Relaxed structures from a DFT study of interstitial Mg at the 90° Shockley partial in Si (Fd-3m)

They can include metastable forms and reference structures, such as a clean host or a free molecule. Learned potentials proposed many of the starting structures, and made any amorphous part.

The defect in the dipole's cell (MgSi576, charge +2), relaxed in r2SCAN:
577
Lattice="18.8602 -18.9094 0.0129 21.0645 18.9094 -0.0214 0 0 15.3992" pbc="T T T"
Si 19.647 -16.146 0.016
Si 21.835 -15.346 0.018
Si 15.077 -12.982 0.012
Si 21.74 -12.989 0.013
Si 17.299 -12.194 0.015
Si 23.925 -12.162 0.012
Si 10.549 -9.859 0.016
Si 17.263 -9.831 0.012
Si 23.897 -9.821 0.008
Si 19.488 -9.05 0.011
Si 19.515 -6.69 0.011
Si 26.121 -6.702 -0.001
Si 8.259 -5.883 0.01
Si 15.069 -5.894 0.005
Si 21.742 -5.902 0.007
Si 28.335 -5.937 0.018
Si 28.375 -3.592 0.021
Si 15.165 -3.528 0.004
Si 21.839 -3.544 0.006
Si 3.683 -2.757 0.019
Si 17.438 -2.755 0.004
Si 17.737 -0.406 0.013
Si 1.092 0.401 0.025
Si 19.975 0.4 -0.006
Si 20.258 2.749 0.006
Si 34.025 2.743 0.004
Si 7.341 2.789 0.001
Si 13.744 2.894 0.017
Si 29.33 3.431 0.045
Si 22.507 3.545 0.005
Si 15.953 3.604 0.007
Si 36.241 3.565 0
Si 29.363 5.831 0.023
Si 16.016 5.939 0.01
Si 22.616 5.903 0.004
Si 31.608 6.649 -0.004
Si 18.225 6.71 0.004
Si 24.86 6.679 0.006
Si 24.893 9.046 0.003
Si 11.641 9.057 -0.01
Si 18.249 9.057 0.006
Si 13.846 9.818 0.028
Si 20.457 9.847 -0.002
Si 27.128 9.828 0.014
Si 20.426 12.202 -0.006
Si 27.104 12.204 0.001
Si 16.021 12.927 -0.012
Si 22.634 12.994 -0.006
Si 22.541 15.352 -0.009
Si 18.109 16.134 -0.011
Si 3.355 -0.398 0.079
Si 7.632 0.427 0.071
Si 13.825 12.152 0.055
Si 30.59 -2.851 0.151
Si 13.349 0.613 0.263
Si 31.15 -0.608 0.641
Si 11.136 0.616 1.254
Si 33.432 -0.584 1.544
Si 11.719 -3.423 1.805
Si 10.579 2.866 1.76
Si 16.334 -16.134 1.938
Si 18.536 -15.338 1.942
Si 18.427 -12.983 1.937
Si 25.024 -12.96 1.922
Si 13.901 -12.248 1.936
Si 20.634 -12.196 1.936
Si 13.893 -9.856 1.929
Si 20.595 -9.841 1.933
Si 27.183 -9.823 1.907
Si 16.133 -9.059 1.939
Si 29.404 -9.103 1.927
Si 9.43 -9.039 1.942
Si 22.803 -9.045 1.934
Si 29.391 -6.782 1.93
Si 16.164 -6.683 1.941
Si 22.825 -6.695 1.931
Si 9.435 -6.634 1.93
Si 18.411 -5.906 1.937
Si 25.041 -5.918 1.923
Si 11.686 -5.822 1.869
Si 25.11 -3.566 1.92
Si 4.835 -3.535 1.948
Si 18.512 -3.543 1.94
Si 33.755 -2.922 1.902
Si 20.762 -2.75 1.929
Si 27.321 -2.787 1.929
Si 14.055 -2.7 1.908
Si 21.04 -0.4 1.913
Si 27.606 -0.437 1.884
Si 23.312 0.393 1.861
Si 37.732 0.418 1.904
Si 23.617 2.742 1.918
Si 4.078 2.761 1.933
Si 16.966 2.756 1.937
Si 32.733 3.395 1.924
Si 19.192 3.547 1.933
Si 25.909 3.494 1.913
Si 6.23 3.607 1.905
Si 12.713 3.728 1.922
Si 32.723 5.813 1.918
Si 19.297 5.902 1.929
Si 25.987 5.871 1.921
Si 12.735 6.035 1.931
Si 14.95 6.734 1.935
Si 21.521 6.697 1.928
Si 8.343 6.764 1.862
Si 28.267 9.031 1.937
Si 14.955 9.062 1.946
Si 21.557 9.057 1.927
Si 17.153 9.845 1.931
Si 23.781 9.845 1.926
Si 17.122 12.19 1.928
Si 23.758 12.21 1.923
Si 19.315 12.983 1.921
Si 25.98 13.008 1.926
Si 19.22 15.333 1.909
Si 21.403 16.143 1.914
Si 21.097 18.502 1.923
Si 31.594 -6.042 2.031
Si 7.058 -2.706 1.956
Si 14.529 -0.373 2.009
Si 4.484 0.415 2
Si 16.746 0.402 1.961
Si 30.387 2.646 2.032
Si 28.248 6.631 1.958
Si 31.541 -3.713 2.086
Si 6.796 -0.339 2.107
Si 29.811 0.332 2.321
Si 11.234 -0.342 3.462
Mg 32.235 -1.363 3.699
Si 34.347 0.398 3.667
Si 9.47 3.681 3.695
Si 26.08 -9.087 3.84
Si 12.776 -9.028 3.846
Si 12.791 -6.628 3.824
Si 24.062 -2.76 3.847
Si 10.659 -2.648 3.753
Si 24.283 -0.406 3.822
Si 36.624 -0.425 3.783
Si 1.111 0.408 3.845
Si 26.501 0.382 3.766
Si 33.994 2.746 3.826
Si 13.686 2.782 3.828
Si 22.52 3.542 3.844
Si 36.229 3.547 3.835
Si 22.628 5.905 3.847
Si 9.45 6.006 3.764
Si 24.874 6.685 3.843
Si 24.911 9.06 3.845
Si 20.418 12.192 3.848
Si 27.147 12.252 3.846
Si 22.624 12.984 3.846
Si 22.522 15.34 3.84
Si 18.124 16.137 3.836
Si 19.652 -16.144 3.868
Si 21.838 -15.342 3.87
Si 15.069 -12.998 3.857
Si 21.734 -12.993 3.862
Si 17.295 -12.208 3.861
Si 23.925 -12.2 3.858
Si 10.548 -9.866 3.862
Si 23.88 -9.859 3.856
Si 17.262 -9.844 3.859
Si 19.488 -9.059 3.858
Si 26.067 -6.764 3.851
Si 19.516 -6.7 3.857
Si 28.285 -6.084 3.858
Si 15.053 -5.868 3.864
Si 21.74 -5.906 3.856
Si 8.322 -5.803 3.863
Si 28.184 -3.783 3.853
Si 21.837 -3.551 3.851
Si 34.828 -3.611 3.878
Si 15.124 -3.491 3.87
Si 8.311 -3.388 3.854
Si 3.658 -2.766 3.864
Si 17.417 -2.742 3.867
Si 3.342 -0.406 3.869
Si 17.721 -0.393 3.922
Si 13.431 0.425 3.901
Si 19.992 0.398 3.872
Si 20.27 2.749 3.855
Si 26.98 2.707 3.877
Si 7.296 2.892 3.856
Si 15.902 3.553 3.857
Si 29.356 5.827 3.913
Si 15.993 5.904 3.86
Si 31.607 6.638 3.853
Si 18.208 6.687 3.853
Si 11.642 6.769 3.853
Si 18.239 9.037 3.851
Si 11.637 9.089 3.86
Si 13.857 9.802 3.88
Si 20.446 9.836 3.852
Si 27.15 9.86 3.854
Si 13.847 12.125 3.919
Si 16.019 12.949 3.863
Si 29.317 3.426 3.973
Si 30.318 -2.999 4.08
Si 7.706 0.602 4.123
Si 29.808 -0.64 4.561
Si 9.909 0.607 5.123
Si 27.605 -0.623 5.551
Si 10.446 2.85 5.628
Si 11.709 -3.433 5.739
Si 37.718 0.41 5.712
Si 8.358 6.745 5.715
Si 21.118 18.509 5.742
Si 16.309 -16.144 5.788
Si 18.518 -15.35 5.792
Si 18.416 -12.993 5.79
Si 25.023 -12.945 5.796
Si 13.942 -12.203 5.783
Si 20.625 -12.207 5.789
Si 20.583 -9.852 5.787
Si 13.914 -9.826 5.77
Si 27.191 -9.832 5.761
Si 22.791 -9.065 5.781
Si 29.399 -9.071 5.796
Si 9.429 -9.045 5.788
Si 16.15 -9.046 5.781
Si 16.178 -6.679 5.778
Si 22.804 -6.719 5.784
Si 29.393 -6.747 5.81
Si 9.434 -6.644 5.785
Si 25.015 -5.955 5.78
Si 18.422 -5.905 5.781
Si 11.68 -5.83 5.763
Si 4.82 -3.552 5.779
Si 25.05 -3.62 5.786
Si 18.526 -3.546 5.779
Si 27.258 -2.911 5.794
Si 20.775 -2.75 5.78
Si 33.715 -2.79 5.799
Si 7.028 -2.709 5.77
Si 14.016 -2.694 5.818
Si 21.059 -0.401 5.79
Si 33.488 -0.368 5.771
Si 4.322 0.409 5.821
Si 16.587 0.408 5.846
Si 23.297 0.407 5.772
Si 16.954 2.749 5.785
Si 4.082 2.773 5.782
Si 23.595 2.755 5.78
Si 19.188 3.54 5.777
Si 25.868 3.531 5.782
Si 32.854 3.512 5.79
Si 6.239 3.629 5.801
Si 12.659 3.582 5.754
Si 12.703 5.927 5.763
Si 19.295 5.899 5.777
Si 25.971 5.896 5.779
Si 32.783 5.889 5.775
Si 14.916 6.69 5.786
Si 21.522 6.688 5.773
Si 28.227 6.665 5.809
Si 14.939 9.03 5.803
Si 21.556 9.048 5.773
Si 28.258 9.051 5.786
Si 17.144 9.813 5.776
Si 23.781 9.833 5.772
Si 17.126 12.156 5.773
Si 23.753 12.198 5.768
Si 19.311 12.982 5.772
Si 25.973 12.993 5.77
Si 19.223 15.338 5.769
Si 21.409 16.146 5.766
Si 31.605 -6.023 5.85
Si 31.575 -3.698 5.922
Si 6.53 -0.374 5.883
Si 14.265 -0.334 5.947
Si 30.628 2.679 5.877
Si 31.228 0.362 6.167
Si 9.816 -0.373 7.308
Si 10.408 -2.681 7.596
Si 24.43 -0.413 7.646
Si 26.747 0.344 7.571
Si 9.466 3.673 7.587
Si 9.441 5.995 7.642
Si 19.647 -16.147 7.718
Si 21.834 -15.346 7.719
Si 15.076 -12.983 7.715
Si 21.74 -12.99 7.714
Si 17.298 -12.195 7.716
Si 23.924 -12.163 7.712
Si 10.549 -9.86 7.715
Si 17.262 -9.832 7.713
Si 23.896 -9.822 7.709
Si 19.487 -9.05 7.712
Si 12.785 -9.049 7.697
Si 26.104 -9.044 7.687
Si 12.813 -6.664 7.674
Si 19.513 -6.691 7.712
Si 26.119 -6.705 7.703
Si 8.259 -5.883 7.709
Si 15.069 -5.894 7.705
Si 21.741 -5.903 7.71
Si 28.332 -5.941 7.728
Si 28.375 -3.597 7.739
Si 34.817 -3.642 7.706
Si 8.185 -3.51 7.697
Si 15.165 -3.529 7.704
Si 21.837 -3.545 7.712
Si 3.683 -2.758 7.719
Si 17.439 -2.755 7.705
Si 24.068 -2.754 7.711
Si 17.737 -0.406 7.713
Si 36.756 -0.411 7.667
Si 1.091 0.4 7.731
Si 19.975 0.4 7.695
Si 34.565 0.412 7.672
Si 20.258 2.749 7.706
Si 27.018 2.701 7.668
Si 34.024 2.738 7.722
Si 7.341 2.789 7.701
Si 13.745 2.894 7.716
Si 29.329 3.428 7.744
Si 22.507 3.545 7.706
Si 15.954 3.604 7.707
Si 36.239 3.564 7.706
Si 29.363 5.829 7.718
Si 16.016 5.939 7.71
Si 22.616 5.903 7.704
Si 31.608 6.648 7.699
Si 11.646 6.735 7.683
Si 18.226 6.71 7.703
Si 24.86 6.679 7.707
Si 24.893 9.046 7.703
Si 11.641 9.057 7.692
Si 18.249 9.056 7.705
Si 13.848 9.815 7.727
Si 20.457 9.847 7.699
Si 27.128 9.828 7.713
Si 20.426 12.202 7.697
Si 27.104 12.204 7.7
Si 16.019 12.931 7.687
Si 22.634 12.994 7.694
Si 22.54 15.352 7.692
Si 18.111 16.133 7.688
Si 3.355 -0.398 7.78
Si 7.632 0.427 7.771
Si 13.827 12.147 7.768
Si 30.586 -2.857 7.871
Si 13.349 0.612 7.962
Si 31.14 -0.617 8.361
Si 11.136 0.615 8.954
Si 33.336 -0.612 9.368
Si 11.718 -3.423 9.505
Si 10.579 2.866 9.459
Si 16.333 -16.138 9.643
Si 18.534 -15.339 9.643
Si 18.427 -12.983 9.638
Si 25.024 -12.961 9.623
Si 13.899 -12.248 9.638
Si 20.634 -12.195 9.636
Si 13.893 -9.856 9.63
Si 20.597 -9.84 9.633
Si 27.184 -9.824 9.608
Si 16.133 -9.059 9.639
Si 29.402 -9.102 9.627
Si 9.43 -9.038 9.641
Si 22.805 -9.043 9.635
Si 29.397 -6.783 9.636
Si 16.164 -6.683 9.641
Si 22.829 -6.693 9.633
Si 9.435 -6.634 9.629
Si 18.41 -5.906 9.638
Si 25.044 -5.913 9.628
Si 11.686 -5.822 9.568
Si 25.131 -3.561 9.63
Si 4.835 -3.536 9.648
Si 18.511 -3.543 9.642
Si 33.742 -2.899 9.636
Si 20.76 -2.75 9.634
Si 14.055 -2.7 9.608
Si 21.038 -0.399 9.616
Si 27.61 -0.433 9.594
Si 23.307 0.394 9.571
Si 37.726 0.411 9.621
Si 23.616 2.742 9.619
Si 4.079 2.76 9.633
Si 16.966 2.756 9.637
Si 32.73 3.399 9.635
Si 19.192 3.547 9.633
Si 25.909 3.495 9.618
Si 6.23 3.607 9.604
Si 12.713 3.728 9.621
Si 32.722 5.813 9.621
Si 19.297 5.902 9.629
Si 25.987 5.871 9.621
Si 12.735 6.035 9.631
Si 14.95 6.735 9.635
Si 21.521 6.697 9.628
Si 8.342 6.764 9.562
Si 28.268 9.029 9.636
Si 14.954 9.062 9.648
Si 21.557 9.056 9.627
Si 17.152 9.845 9.628
Si 23.781 9.845 9.625
Si 17.121 12.189 9.628
Si 23.758 12.21 9.623
Si 19.312 12.985 9.622
Si 25.98 13.007 9.626
Si 19.215 15.335 9.616
Si 21.4 16.143 9.614
Si 21.093 18.502 9.626
Si 31.588 -6.019 9.725
Si 27.347 -2.788 9.662
Si 7.058 -2.706 9.655
Si 14.529 -0.372 9.709
Si 4.486 0.415 9.699
Si 16.747 0.402 9.661
Si 30.385 2.65 9.73
Si 28.249 6.628 9.657
Si 31.571 -3.695 9.799
Si 6.797 -0.34 9.806
Si 29.807 0.346 10.016
Si 11.234 -0.342 11.161
Si 34.263 0.349 11.369
Si 9.47 3.681 11.394
Si 26.087 -9.073 11.539
Si 12.776 -9.027 11.546
Si 12.791 -6.628 11.524
Si 24.068 -2.759 11.549
Si 10.659 -2.648 11.453
Si 24.291 -0.406 11.526
Si 36.573 -0.417 11.481
Si 1.116 0.409 11.542
Si 26.508 0.374 11.481
Si 33.992 2.715 11.525
Si 13.685 2.782 11.527
Si 22.521 3.542 11.546
Si 36.217 3.541 11.534
Si 22.628 5.905 11.548
Si 9.45 6.005 11.464
Si 24.874 6.684 11.544
Si 18.238 9.038 11.55
Si 24.911 9.06 11.545
Si 20.416 12.192 11.547
Si 27.148 12.251 11.546
Si 22.622 12.983 11.545
Si 22.52 15.339 11.54
Si 18.112 16.147 11.537
Si 19.654 -16.143 11.568
Si 21.839 -15.34 11.569
Si 15.068 -13.003 11.557
Si 21.736 -12.99 11.562
Si 17.292 -12.209 11.56
Si 23.928 -12.195 11.557
Si 10.547 -9.864 11.562
Si 23.888 -9.853 11.555
Si 17.263 -9.845 11.558
Si 19.488 -9.059 11.558
Si 19.518 -6.699 11.557
Si 26.087 -6.747 11.55
Si 28.302 -6.046 11.554
Si 15.052 -5.867 11.563
Si 21.742 -5.905 11.556
Si 8.322 -5.803 11.563
Si 28.324 -3.739 11.563
Si 21.842 -3.55 11.552
Si 34.825 -3.617 11.577
Si 15.123 -3.491 11.569
Si 8.311 -3.388 11.553
Si 3.656 -2.767 11.563
Si 17.415 -2.741 11.567
Si 3.344 -0.407 11.568
Si 17.72 -0.392 11.623
Si 13.431 0.425 11.601
Si 19.991 0.399 11.575
Si 20.27 2.75 11.555
Si 26.982 2.701 11.576
Si 7.296 2.892 11.556
Si 15.902 3.553 11.558
Si 29.356 5.826 11.614
Si 15.993 5.905 11.56
Si 31.606 6.642 11.552
Si 18.207 6.688 11.552
Si 11.642 6.769 11.552
Si 11.637 9.088 11.559
Si 13.854 9.81 11.579
Si 20.446 9.836 11.551
Si 27.15 9.858 11.554
Si 13.841 12.132 11.611
Si 16.018 12.95 11.561
Si 30.455 -2.872 11.728
Si 29.318 3.427 11.674
Si 7.706 0.602 11.823
Si 29.906 -0.62 12.226
Si 9.909 0.606 12.823
Si 27.693 -0.614 13.223
Si 10.446 2.85 13.327
Si 11.708 -3.433 13.438
Si 33.41 -0.432 13.392
Si 37.719 0.404 13.39
Si 8.357 6.745 13.414
Si 21.118 18.51 13.436
Si 16.309 -16.148 13.481
Si 18.517 -15.351 13.49
Si 18.417 -12.992 13.488
Si 25.023 -12.945 13.495
Si 13.943 -12.199 13.481
Si 20.626 -12.205 13.488
Si 20.586 -9.85 13.486
Si 13.915 -9.824 13.469
Si 27.192 -9.832 13.459
Si 22.795 -9.06 13.479
Si 29.397 -9.072 13.494
Si 9.428 -9.045 13.489
Si 16.151 -9.044 13.48
Si 29.393 -6.75 13.5
Si 16.178 -6.678 13.477
Si 22.812 -6.715 13.482
Si 9.433 -6.644 13.485
Si 31.597 -6.01 13.543
Si 18.423 -5.904 13.48
Si 25.023 -5.946 13.474
Si 11.68 -5.83 13.462
Si 4.82 -3.553 13.478
Si 25.081 -3.611 13.477
Si 18.526 -3.546 13.478
Si 27.29 -2.894 13.462
Si 33.696 -2.793 13.468
Si 7.028 -2.709 13.469
Si 14.015 -2.694 13.518
Si 20.774 -2.75 13.477
Si 21.062 -0.401 13.491
Si 4.323 0.409 13.52
Si 16.587 0.408 13.546
Si 23.301 0.405 13.473
Si 16.954 2.749 13.484
Si 4.083 2.772 13.482
Si 23.598 2.754 13.48
Si 19.188 3.541 13.477
Si 25.871 3.529 13.48
Si 32.857 3.523 13.476
Si 6.239 3.629 13.5
Si 12.659 3.582 13.454
Si 12.703 5.927 13.462
Si 19.295 5.9 13.477
Si 25.972 5.895 13.48
Si 32.786 5.895 13.471
Si 14.915 6.693 13.486
Si 21.522 6.688 13.473
Si 28.227 6.664 13.509
Si 14.937 9.033 13.5
Si 21.556 9.048 13.473
Si 28.259 9.05 13.487
Si 17.144 9.812 13.477
Si 23.781 9.833 13.472
Si 17.125 12.153 13.468
Si 23.753 12.198 13.467
Si 19.308 12.984 13.47
Si 25.973 12.992 13.469
Si 19.218 15.341 13.462
Si 21.406 16.146 13.466
Si 31.576 -3.688 13.594
Si 6.53 -0.375 13.582
Si 14.264 -0.333 13.647
Si 30.635 2.693 13.584
Si 31.235 0.389 13.855
Si 9.815 -0.373 15.008
Si 26.775 0.335 15.236
Si 34.584 0.43 15.211
Si 34.817 -3.648 15.347
Si 10.408 -2.681 15.296
Si 24.449 -0.412 15.341
Si 9.466 3.673 15.287
Si 9.441 5.996 15.34
Si 12.785 -9.049 15.396
Si 26.105 -9.042 15.384
Si 12.813 -6.663 15.374
Si 8.185 -3.51 15.397
Si 24.071 -2.752 15.392
Si 36.763 -0.409 15.35
Si 27.022 2.695 15.367
Si 11.646 6.735 15.383
